Relaxed point defects in AgMg2AlTe4 (I-42m)

Each is one defect in a periodic cell, named by the atoms that it adds and removes. Nearby atoms may have rearranged, and its site needn't be the most stable one. Unless it was free, the lattice is the bulk crystal's, which may come from another functional.

Mg in place of one Al atom (Ag6Al5Mg13Te24, charge +1), loosely relaxed in r2SCAN+rVV10:
48
Lattice="3.2011 -9.6032 -6.2068 3.2011 9.6032 -6.2068 9.6032 -3.2011 6.2068" pbc="T T T"
Mg 6.34 -3.175 -9.367
Te 8.148 1.756 -7.909
Te 7.86 -4.9 -7.821
Te 4.672 -1.671 -7.849
Te 11.22 -1.459 -7.72
Te 4.945 4.825 -7.701
Mg 6.455 0.016 -6.847
Ag 9.889 -3.557 -6.629
Al 6.419 -6.398 -6.223
Al 12.773 0.004 -6.187
Al 6.359 6.343 -6.084
Te 8.006 -7.892 -4.804
Te 4.917 -4.786 -4.813
Te 11.253 -4.878 -4.69
Te 14.347 -1.491 -4.738
Te 11.278 1.539 -4.682
Te 4.853 7.94 -4.683
Te 7.943 4.841 -4.643
Te 7.433 -1.032 -4.397
Te 5.386 1.006 -4.4
Mg 6.45 -9.524 -3.229
Mg 3.276 -6.338 -3.231
Mg 12.822 -3.185 -3.191
Mg 9.575 -6.403 -3.099
Mg 6.283 -3.241 -2.991
Mg 3.179 -0.133 -2.981
Mg 9.656 0.091 -2.995
Mg 6.526 3.188 -2.976
Mg 12.813 3.178 -3.04
Mg 9.581 6.392 -3.025
Te 11.062 -8.104 -1.512
Te 8.113 -4.672 -1.518
Te 11.121 -1.75 -1.521
Te 1.706 1.68 -1.521
Te 11.138 4.718 -1.452
Te 8.142 1.681 -1.36
Te 4.681 -1.746 -1.342
Ag 12.481 0.293 -0.369
Ag 12.668 -6.435 0.004
Ag 6.487 -6.318 0.038
Ag 6.453 -0.068 0.011
Ag 0.02 0.025 -0.022
Al 9.597 -3.203 0.055
Al 9.642 3.226 0.087
Te 11.11 -4.737 1.543
Te 11.094 1.626 1.549
Te 8.066 -1.721 1.554
Mg 9.556 -0.035 3.147

Mg in place of one Al atom (Ag16Al15Mg33Te64, atomic moments summing to 0.6 μB), relaxed in r2SCAN+rVV10:
128
Lattice="0 -12.8043 -12.4136 -12.8043 0 -12.4136 12.8043 0 -12.4136" pbc="T T T"
Te 1.596 -11.204 -32.615
Al -6.38 -12.789 -31.031
Mg 0.005 -12.797 -30.996
Ag -3.186 -9.582 -30.992
Te 4.873 -11.282 -29.523
Te 1.526 -7.928 -29.523
Te -1.583 -11.198 -29.45
Mg -3.194 -12.759 -27.899
Mg -0.022 -9.593 -27.896
Mg 6.401 -9.601 -27.923
Mg -3.191 -6.4 -27.934
Mg 3.206 -6.402 -27.922
Te -4.744 -11.109 -26.29
Te 1.694 -11.113 -26.311
Te 8.087 -11.119 -26.326
Te 4.738 -8.067 -26.314
Te -1.679 -8.048 -26.288
Te 1.685 -4.715 -26.327
Ag 0.008 -12.795 -24.821
Ag 6.399 -12.77 -24.809
Al -3.204 -9.587 -24.81
Al 3.213 -9.594 -24.818
Ag -6.4 -6.396 -24.82
Ag 0.033 -6.398 -24.806
Ag 6.41 -6.39 -24.8
Te -8.053 -11.11 -23.366
Te -1.682 -4.738 -23.363
Te -1.674 -11.118 -23.326
Te 4.731 -11.111 -23.309
Te 11.129 -11.12 -23.327
Te -4.73 -8.062 -23.311
Te 1.693 -8.075 -23.315
Te 8.086 -8.075 -23.326
Te 4.724 -4.713 -23.328
Te 1.681 -1.67 -23.333
Mg -9.588 -12.77 -21.748
Mg -3.196 -12.795 -21.719
Mg 3.209 -12.8 -21.716
Mg -6.4 -9.605 -21.721
Mg 0.003 -9.595 -21.72
Mg 6.419 -9.597 -21.706
Mg -3.188 -6.391 -21.72
Mg 3.203 -6.383 -21.712
Mg 9.609 -6.406 -21.711
Mg -0.023 -3.203 -21.746
Mg 6.396 -3.193 -21.713
Te -1.587 -1.578 -20.204
Te -4.876 -11.273 -20.113
Te 1.532 -11.269 -20.115
Te 7.946 -11.266 -20.112
Te -7.918 -7.918 -20.107
Te -1.516 -7.913 -20.116
Te 4.885 -7.914 -20.125
Te 11.291 -7.924 -20.119
Te -4.879 -4.875 -20.11
Te 1.526 -4.859 -20.125
Te 7.93 -4.871 -20.126
Te 4.873 -1.514 -20.124
Al -6.411 -12.798 -18.623
Al 0.007 -12.795 -18.622
Ag -9.594 -9.598 -18.606
Ag -3.196 -9.59 -18.609
Ag 3.21 -9.584 -18.608
Al -12.793 -6.405 -18.62
Al -6.398 -6.395 -18.598
Al 0.004 -6.375 -18.624
Al 6.406 -6.39 -18.626
Ag -9.59 -3.187 -18.605
Ag -3.204 -3.19 -18.615
Ag 3.206 -3.19 -18.593
Ag 9.606 -3.199 -18.611
Te -1.519 -11.274 -17.123
Te 4.89 -11.269 -17.126
Te -4.873 -7.92 -17.109
Te 1.524 -7.908 -17.128
Te 7.923 -7.904 -17.132
Te -7.922 -4.87 -17.109
Te -1.517 -4.857 -17.115
Te 4.888 -4.874 -17.136
Te 11.29 -4.877 -17.127
Te -4.862 -1.507 -17.108
Te 7.924 -1.518 -17.129
Te 1.597 -1.591 -17.037
Mg -3.201 -12.801 -15.523
Mg 3.211 -12.792 -15.521
Mg 0.007 -9.591 -15.523
Mg 6.418 -9.593 -15.523
Mg -3.194 -6.387 -15.512
Mg 3.205 -6.384 -15.526
Mg -6.389 -3.191 -15.511
Mg 0.033 -3.196 -15.486
Mg 6.399 -3.194 -15.523
Mg 3.205 -0.03 -15.485
Te 1.683 -11.118 -13.921
Te -1.674 -8.072 -13.913
Te 4.737 -8.062 -13.932
Te -4.721 -4.719 -13.901
Te 1.69 -4.743 -13.876
Te 8.076 -4.726 -13.927
Te -8.073 -1.671 -13.916
Te -1.678 -1.674 -13.9
Te 4.753 -1.681 -13.876
Te 11.13 -1.67 -13.919
Ag 0.002 -12.793 -12.405
Al -3.192 -9.599 -12.409
Al 3.212 -9.588 -12.435
Ag -0.023 -6.389 -12.395
Al -9.601 -3.187 -12.413
Al -3.196 -3.191 -12.405
Al 3.213 -3.203 -12.396
Al 9.599 -3.198 -12.431
Ag -6.392 -0.018 -12.397
Te 1.688 -8.05 -10.951
Te -1.682 -4.715 -10.898
Te 4.736 -4.729 -10.897
Te -4.72 -1.679 -10.899
Te 1.686 -1.671 -10.91
Te 8.059 -1.678 -10.949
Mg 0.028 -9.586 -9.329
Mg 3.196 -6.402 -9.304
Mg 0.01 -3.195 -9.304
Mg 6.407 -3.186 -9.306
Mg 9.587 -0.016 -9.327
Te 1.535 -4.871 -7.696
Te -1.517 -1.517 -7.703
Te 4.894 -1.51 -7.698
Te 1.528 -1.513 -4.707
Mg 0.003 -3.196 -3.106
